Relaxed structures: I-42d ZnSnAs2(110) on P4mm BaTiO3(100)

2 cells of ZnSnAs2(110) on 6 of BaTiO3(100), with [1-10] along [001]; the film is strained by +1.9% and −2.4% in the plane and −0.2% along its normal. The learned potential PET-MAD placed the film on the substrate, for up to three pairs of terminations. DFT then relaxed up to 6 Å on each side of the interface, with the rest of the substrate held and the rest of the film rigid, and the same atoms of each slab alone.

The interface (44 As, 30 Ba, 90 O, 22 Sn, 30 Ti and 22 Zn atoms), relaxed in r2SCAN+rVV10:
238
Lattice="0 8.0758 0 -11.9285 0 0 0 0 56" pbc="T T F"
Ba -11.919 0.02 7.401
Ba -7.943 0.02 7.401
Ba -3.966 0.02 7.401
O -9.947 1.968 7.355
O -5.971 1.968 7.355
O -1.995 1.968 7.355
Ba -11.919 4.058 7.401
Ba -7.943 4.058 7.401
Ba -3.966 4.058 7.401
O -9.947 6.006 7.355
O -5.971 6.006 7.355
O -1.995 6.006 7.355
Ti -9.925 2.074 9.248
Ti -5.949 2.074 9.248
Ti -1.972 2.074 9.248
Ti -9.925 6.112 9.248
Ti -5.949 6.112 9.248
Ti -1.972 6.112 9.248
O -7.961 1.98 9.266
O -3.985 1.98 9.266
O -0.009 1.98 9.266
O -9.943 3.969 9.258
O -5.966 3.969 9.258
O -1.99 3.969 9.258
O -7.961 6.018 9.266
O -3.985 6.018 9.266
O -0.009 6.018 9.266
O -9.943 8.007 9.258
O -5.966 8.007 9.258
O -1.99 8.007 9.258
Ba -11.925 0.014 11.306
Ba -7.949 0.014 11.306
Ba -3.973 0.014 11.306
O -9.943 1.972 11.296
O -5.966 1.972 11.296
O -1.99 1.972 11.296
Ba -11.925 4.052 11.306
Ba -7.949 4.052 11.306
Ba -3.973 4.052 11.306
O -9.943 6.01 11.296
O -5.966 6.01 11.296
O -1.99 6.01 11.296
O -7.952 1.974 13.266
O -3.976 1.974 13.266
O 0 1.974 13.266
Ti -9.94 2.087 13.266
Ti -5.964 2.087 13.266
Ti -1.988 2.087 13.266
O -9.94 3.953 13.266
O -5.964 3.953 13.266
O -1.988 3.953 13.266
O -7.952 6.012 13.266
O -3.976 6.012 13.266
O 0 6.012 13.266
Ti -9.94 6.125 13.266
Ti -5.964 6.125 13.266
Ti -1.988 6.125 13.266
O -9.94 7.991 13.266
O -5.964 7.991 13.266
O -1.988 7.991 13.266
Ba -7.952 0.013 15.254
Ba -3.976 0.013 15.254
Ba 0 0.013 15.254
O -9.94 1.974 15.254
O -5.964 1.974 15.254
O -1.988 1.974 15.254
Ba -7.952 4.051 15.254
Ba -3.976 4.051 15.254
Ba 0 4.051 15.254
O -9.94 6.012 15.254
O -5.964 6.012 15.254
O -1.988 6.012 15.254
O -7.952 1.974 17.242
O -3.976 1.974 17.242
O 0 1.974 17.242
Ti -9.94 2.087 17.242
Ti -5.964 2.087 17.242
Ti -1.988 2.087 17.242
O -9.94 3.953 17.242
O -5.964 3.953 17.242
O -1.988 3.953 17.242
O -7.952 6.012 17.242
O -3.976 6.012 17.242
O 0 6.012 17.242
Ti -9.94 6.125 17.242
Ti -5.964 6.125 17.242
Ti -1.988 6.125 17.242
O -9.94 7.991 17.242
O -5.964 7.991 17.242
O -1.988 7.991 17.242
Ba -7.952 0.013 19.23
Ba -3.976 0.013 19.23
Ba 0 0.013 19.23
O -9.94 1.974 19.23
O -5.964 1.974 19.23
O -1.988 1.974 19.23
Ba -7.952 4.051 19.23
Ba -3.976 4.051 19.23
Ba 0 4.051 19.23
O -9.94 6.012 19.23
O -5.964 6.012 19.23
O -1.988 6.012 19.23
O -11.9 1.969 21.207
O -7.925 1.957 21.22
O -3.926 1.964 21.221
Ti -9.99 2.094 21.219
Ti -6.046 2.086 21.226
Ti -2.046 2.1 21.17
O -9.936 3.939 21.212
O -5.969 3.93 21.223
O -1.987 3.943 21.232
O -7.961 6.01 21.205
O -3.97 6.005 21.225
O -0.022 6.007 21.204
Ti -9.9 6.136 21.217
Ti -5.96 6.138 21.243
Ti -1.974 6.149 21.172
O -9.943 7.979 21.222
O -5.955 7.982 21.224
O -1.984 7.991 21.211
Ba -11.918 0.011 23.223
O -5.955 1.946 23.215
O -9.93 1.958 23.196
O -1.929 1.972 23.224
Ba -4.058 4.02 23.222
Ba -11.904 4.066 23.195
O -9.919 5.984 23.183
O -5.986 6.001 23.195
O -1.933 6.085 23.219
Ba -7.972 0.004 23.311
Ba -4.015 0.004 23.26
Ba -7.977 4.055 23.308
O -3.866 5.971 24.983
O -3.786 1.932 25.097
O -0.023 1.935 25.14
Ti -1.992 2.18 25.054
O -11.918 6.027 25.096
Ti -2.074 5.977 25.054
Ti -10.103 6.169 25.139
O -9.961 7.946 25.13
Ti -10.082 2.117 25.154
Ti -6.084 2.097 25.167
O -9.97 3.892 25.17
O -5.93 3.881 25.179
Ti -6.062 6.146 25.195
O -5.912 7.94 25.203
O -7.892 1.957 25.255
O -1.961 4.013 25.271
O -7.869 5.981 25.274
O -2.076 7.831 25.807
As -4.568 2.027 27.582
Sn -3.146 7.898 27.571
As -4.713 5.85 27.668
As -10.193 1.753 27.806
As -10.048 6.001 27.822
Zn -3.247 4.014 28.019
Sn -8.829 3.806 28.294
Zn -8.833 7.992 28.357
As -1.374 3.797 29.6
As -1.427 0.01 29.661
Zn -11.764 1.877 29.697
Sn -11.833 5.965 29.739
Sn -5.675 1.861 29.943
Zn -5.581 5.92 29.897
As -7.117 7.795 29.947
As -7.099 4.025 30.147
As -10.323 1.988 31.745
Zn -2.667 7.968 31.812
Zn -8.819 3.912 31.936
Sn -2.731 3.898 31.879
As -10.343 5.83 31.938
As -4.183 6.05 31.856
Sn -8.795 7.942 31.934
As -4.197 1.767 32.069
As -7.26 3.817 33.854
As -1.295 7.855 33.854
Sn -11.714 1.897 33.958
Zn -5.756 1.894 33.952
Zn -11.721 5.932 33.952
Sn -5.75 5.934 33.958
As -1.302 4.016 34.056
As -7.266 8.054 34.056
As -4.287 1.998 35.919
As -10.251 6.036 35.919
Sn -8.732 3.917 36.017
Zn -2.775 3.911 36.022
Zn -8.739 7.949 36.022
Sn -2.768 7.955 36.017
As -10.239 1.796 36.12
As -4.275 5.834 36.12
As -1.295 3.817 37.983
As -7.26 7.855 37.983
Zn -11.721 1.894 38.082
Sn -5.75 1.897 38.088
Sn -11.714 5.934 38.088
Zn -5.756 5.932 38.082
As -7.266 4.016 38.186
As -1.302 8.054 38.186
As -10.251 1.998 40.049
As -4.287 6.036 40.049
Sn -2.768 3.917 40.147
Sn -8.732 7.955 40.147
As -4.275 1.796 40.25
Zn -8.739 3.911 40.151
As -10.239 5.834 40.25
Zn -2.775 7.949 40.151
As -7.26 3.817 42.113
As -1.295 7.855 42.113
Sn -11.714 1.897 42.217
Zn -5.756 1.894 42.211
Zn -11.721 5.932 42.211
Sn -5.75 5.934 42.217
As -1.302 4.016 42.315
As -7.266 8.054 42.315
As -4.299 1.998 44.161
As -10.263 6.036 44.161
Sn -8.729 3.926 44.27
Zn -2.791 3.913 44.251
Zn -8.755 7.95 44.251
Sn -2.765 7.964 44.27
As -10.255 1.806 44.402
As -4.291 5.844 44.402
As -1.272 3.765 46.203
As -7.237 7.803 46.203
As -1.276 0.002 46.424
Sn -5.772 1.882 46.352
As -7.24 4.04 46.424
Sn -11.737 5.92 46.352
Zn -11.623 1.891 46.489
Zn -5.658 5.929 46.489
Zn -9.132 3.849 47.917
Sn -3.175 3.985 47.942
Zn -3.168 7.887 47.917
Sn -9.14 8.023 47.942
As -4.42 1.816 48.594
As -10.384 5.854 48.594
As -10.428 1.976 48.653
As -4.464 6.014 48.653

The strained slab of I-42d ZnSnAs2(110) alone (44 As, 22 Sn and 22 Zn atoms), relaxed in r2SCAN+rVV10:
88
Lattice="0 8.0758 0 -11.9285 0 0 0 0 34.56" pbc="T T F"
As -10.445 1.807 6.691
As -4.481 5.845 6.691
As -4.438 1.987 6.774
As -10.402 6.024 6.774
Sn -9.173 3.844 7.429
Sn -3.208 7.882 7.429
Zn -3.204 3.978 7.474
Zn -9.168 8.015 7.474
Zn -11.609 1.922 8.882
As -1.301 3.782 8.944
Zn -5.645 5.96 8.882
As -7.265 7.82 8.944
Sn -5.804 1.906 9.008
Sn -11.768 5.944 9.008
As -1.273 0.046 9.135
As -7.237 4.084 9.135
As -10.258 1.996 10.97
As -4.294 6.034 10.97
Zn -8.756 3.93 11.106
Sn -2.787 3.902 11.102
Sn -8.752 7.939 11.102
Zn -2.792 7.968 11.106
As -4.319 1.793 11.182
As -10.283 5.831 11.182
As -7.27 3.821 13.049
As -1.306 7.859 13.049
Zn -5.766 1.899 13.147
Zn -11.731 5.936 13.147
Sn -11.724 1.901 13.153
Sn -5.76 5.939 13.153
As -1.312 4.02 13.251
As -7.276 8.058 13.251
As -4.297 2.002 15.114
As -10.261 6.04 15.114
Sn -8.742 3.921 15.213
Zn -2.785 3.916 15.217
Zn -8.75 7.953 15.217
Sn -2.778 7.959 15.213
As -10.25 1.8 15.316
As -4.285 5.838 15.316
As -1.306 3.821 17.178
As -7.27 7.859 17.178
Zn -11.731 1.899 17.277
Sn -5.76 1.901 17.283
Sn -11.724 5.939 17.283
Zn -5.766 5.936 17.277
As -7.276 4.02 17.381
As -1.312 8.058 17.381
As -10.261 2.002 19.244
As -4.297 6.04 19.244
Zn -8.75 3.916 19.346
Sn -2.778 3.921 19.342
Sn -8.742 7.959 19.342
Zn -2.785 7.953 19.346
As -4.285 1.8 19.445
As -10.25 5.838 19.445
As -7.27 3.821 21.308
As -1.306 7.859 21.308
Sn -11.724 1.901 21.412
Zn -5.766 1.899 21.406
Zn -11.731 5.936 21.406
Sn -5.76 5.939 21.412
As -1.312 4.02 21.51
As -7.276 8.058 21.51
As -4.309 2.002 23.356
Zn -2.801 3.917 23.446
As -10.273 6.04 23.356
Zn -8.765 7.955 23.446
Sn -8.739 3.93 23.465
Sn -2.775 7.968 23.465
As -10.266 1.81 23.597
As -4.301 5.848 23.597
As -1.282 3.769 25.399
As -7.247 7.807 25.399
Sn -5.783 1.886 25.547
Sn -11.747 5.924 25.547
As -1.286 0.006 25.619
As -7.25 4.044 25.619
Zn -11.633 1.895 25.684
Zn -5.668 5.933 25.684
Zn -9.142 3.853 27.112
Sn -3.186 3.989 27.137
Zn -3.178 7.891 27.112
Sn -9.15 8.027 27.137
As -4.43 1.82 27.789
As -10.438 1.98 27.848
As -10.395 5.858 27.789
As -4.474 6.018 27.848

The interface (44 As, 30 Ba, 90 O, 22 Sn, 30 Ti and 22 Zn atoms), relaxed in r2SCAN+rVV10:
238
Lattice="0 8.0758 0 -11.9285 0 0 0 0 56" pbc="T T F"
O -11.832 1.929 6.937
O -7.856 1.929 6.937
O -3.88 1.929 6.937
O -11.832 5.967 6.937
O -7.856 5.967 6.937
O -3.88 5.967 6.937
O -9.893 3.887 6.959
O -5.917 3.887 6.959
O -1.941 3.887 6.959
O -9.893 7.925 6.959
O -5.917 7.925 6.959
O -1.941 7.925 6.959
Ti -10.016 2.096 7.07
Ti -6.04 2.096 7.07
Ti -2.064 2.096 7.07
Ti -10.016 6.134 7.07
Ti -6.04 6.134 7.07
Ti -2.064 6.134 7.07
Ba -7.971 0.009 8.87
Ba -3.995 0.009 8.87
Ba -0.019 0.009 8.87
O -9.918 1.966 8.95
O -5.942 1.966 8.95
O -1.965 1.966 8.95
Ba -7.971 4.047 8.87
Ba -3.995 4.047 8.87
Ba -0.019 4.047 8.87
O -9.918 6.004 8.95
O -5.942 6.004 8.95
O -1.965 6.004 8.95
O -11.88 1.962 10.937
O -7.904 1.962 10.937
O -3.928 1.962 10.937
O -9.921 3.935 10.94
O -5.945 3.935 10.94
O -1.969 3.935 10.94
O -11.88 6 10.937
O -7.904 6 10.937
O -3.928 6 10.937
O -9.921 7.973 10.94
O -5.945 7.973 10.94
O -1.969 7.973 10.94
Ti -10.009 2.101 10.955
Ti -6.033 2.101 10.955
Ti -2.057 2.101 10.955
Ti -10.009 6.139 10.955
Ti -6.033 6.139 10.955
Ti -2.057 6.139 10.955
Ba -7.952 0.013 12.923
Ba -3.976 0.013 12.923
Ba 0 0.013 12.923
O -9.94 1.974 12.923
O -5.964 1.974 12.923
O -1.988 1.974 12.923
Ba -7.952 4.051 12.923
Ba -3.976 4.051 12.923
Ba 0 4.051 12.923
O -9.94 6.012 12.923
O -5.964 6.012 12.923
O -1.988 6.012 12.923
O -7.952 1.974 14.911
O -3.976 1.974 14.911
O 0 1.974 14.911
Ti -9.94 2.087 14.911
Ti -5.964 2.087 14.911
Ti -1.988 2.087 14.911
O -9.94 3.953 14.911
O -5.964 3.953 14.911
O -1.988 3.953 14.911
O -7.952 6.012 14.911
O -3.976 6.012 14.911
O 0 6.012 14.911
Ti -9.94 6.125 14.911
Ti -5.964 6.125 14.911
Ti -1.988 6.125 14.911
O -9.94 7.991 14.911
O -5.964 7.991 14.911
O -1.988 7.991 14.911
Ba -7.952 0.013 16.899
Ba -3.976 0.013 16.899
Ba 0 0.013 16.899
O -9.94 1.974 16.899
O -5.964 1.974 16.899
O -1.988 1.974 16.899
Ba -7.952 4.051 16.899
Ba -3.976 4.051 16.899
Ba 0 4.051 16.899
O -9.94 6.012 16.899
O -5.964 6.012 16.899
O -1.988 6.012 16.899
O -7.952 1.974 18.887
O -3.976 1.974 18.887
O 0 1.974 18.887
Ti -9.94 2.087 18.887
Ti -5.964 2.087 18.887
Ti -1.988 2.087 18.887
O -9.94 3.953 18.887
O -5.964 3.953 18.887
O -1.988 3.953 18.887
O -7.952 6.012 18.887
O -3.976 6.012 18.887
O 0 6.012 18.887
Ti -9.94 6.125 18.887
Ti -5.964 6.125 18.887
Ti -1.988 6.125 18.887
O -9.94 7.991 18.887
O -5.964 7.991 18.887
O -1.988 7.991 18.887
O -5.972 1.974 20.849
O -1.992 1.973 20.84
O -9.937 6.011 20.849
O -1.994 6.011 20.84
Ba -7.945 0.01 20.86
Ba -3.98 0.01 20.855
Ba 0.001 0.009 20.85
O -9.939 1.975 20.857
Ba -7.946 4.049 20.859
Ba -3.978 4.047 20.855
Ba 0 4.049 20.852
O -5.967 6.014 20.853
O -7.964 1.98 22.895
O -3.988 1.98 22.873
O -0.006 1.98 22.868
Ti -9.93 2.075 22.91
Ti -5.947 2.077 22.926
Ti -1.981 2.069 22.902
O -9.941 3.965 22.882
O -5.964 3.973 22.895
O -1.998 3.973 22.874
O -7.954 6.018 22.893
O -3.986 6.016 22.875
O -0.008 6.023 22.864
Ti -9.93 6.115 22.91
Ti -5.943 6.109 22.928
Ti -1.986 6.11 22.904
O -9.942 8.011 22.881
O -5.962 8.005 22.905
O -1.999 8.011 22.872
Ba -0.008 0.01 24.742
Ba -0.005 4.058 24.744
Ba -7.955 0.013 24.782
Ba -3.96 0.026 24.8
O -9.962 1.972 24.819
O -5.949 1.982 24.8
O -2.002 1.969 24.769
Ba -3.947 4.045 24.792
Ba -7.957 4.06 24.783
O -9.956 6.013 24.789
O -5.939 6 24.82
O -2.007 6.016 24.774
As -6.745 0.123 28.037
As -0.871 4.133 28.048
As -6.693 3.92 28.06
As -0.796 7.965 28.088
Sn -5.424 6.112 28.538
Sn -11.403 2.076 28.557
Zn -11.446 5.986 28.718
Zn -5.433 1.969 28.751
As -3.562 2.168 30.241
Zn -1.97 4.042 30.236
As -9.541 6.196 30.193
Zn -7.931 8.064 30.192
Sn -8.088 4.025 30.28
Sn -2.134 8.062 30.325
As -9.541 1.853 30.365
As -3.592 5.897 30.382
As -0.591 3.941 32.267
As -6.576 7.976 32.254
Zn -11.024 2.009 32.361
Sn -5.08 2.039 32.381
Zn -5.075 6.048 32.369
Sn -11.022 6.078 32.367
As -0.623 0.111 32.466
As -6.607 4.151 32.452
As -9.551 2.121 34.323
As -3.587 6.159 34.323
Sn -8.041 0.004 34.427
Zn -2.083 0.006 34.421
Zn -8.048 4.044 34.421
Sn -2.077 4.042 34.427
As -3.593 1.922 34.525
As -9.557 5.96 34.525
As -6.578 3.941 36.388
As -0.614 7.978 36.388
Sn -11.024 2.021 36.486
Zn -5.066 2.027 36.491
Zn -11.031 6.065 36.491
Sn -5.059 6.059 36.486
As -6.566 0.104 36.59
As -0.602 4.142 36.59
As -3.587 2.121 38.452
As -9.551 6.159 38.452
Zn -8.048 0.006 38.551
Sn -2.077 0.004 38.557
Sn -8.041 4.042 38.557
Zn -2.083 4.044 38.551
As -9.557 1.922 38.655
As -3.593 5.96 38.655
As -0.614 3.941 40.518
As -6.578 7.978 40.518
Zn -11.031 2.027 40.62
Sn -5.059 2.021 40.616
Sn -11.024 6.059 40.616
Zn -5.066 6.065 40.62
As -0.602 0.104 40.719
As -6.566 4.142 40.719
As -9.551 2.121 42.582
As -3.587 6.159 42.582
Sn -8.041 0.004 42.686
Zn -2.083 0.006 42.68
Zn -8.048 4.044 42.68
Sn -2.077 4.042 42.686
As -3.593 1.922 42.784
As -9.557 5.96 42.784
As -6.59 3.94 44.63
As -0.626 7.978 44.63
Sn -11.021 2.013 44.739
Zn -5.082 2.026 44.72
Zn -11.046 6.063 44.72
Sn -5.056 6.05 44.739
As -6.582 0.094 44.871
As -0.618 4.132 44.871
As -3.563 2.173 46.672
As -9.528 6.211 46.672
Sn -2.099 0.019 46.821
Sn -8.064 4.056 46.821
As -9.532 1.898 46.893
As -3.567 5.936 46.893
Zn -7.95 0.009 46.958
Zn -1.985 4.047 46.958
Sn -5.467 1.953 48.411
Zn -11.424 2.089 48.386
Sn -11.431 5.991 48.411
Zn -5.459 6.127 48.386
As -0.747 0.084 49.063
As -0.791 3.962 49.122
As -6.711 4.122 49.063
As -6.755 8 49.122
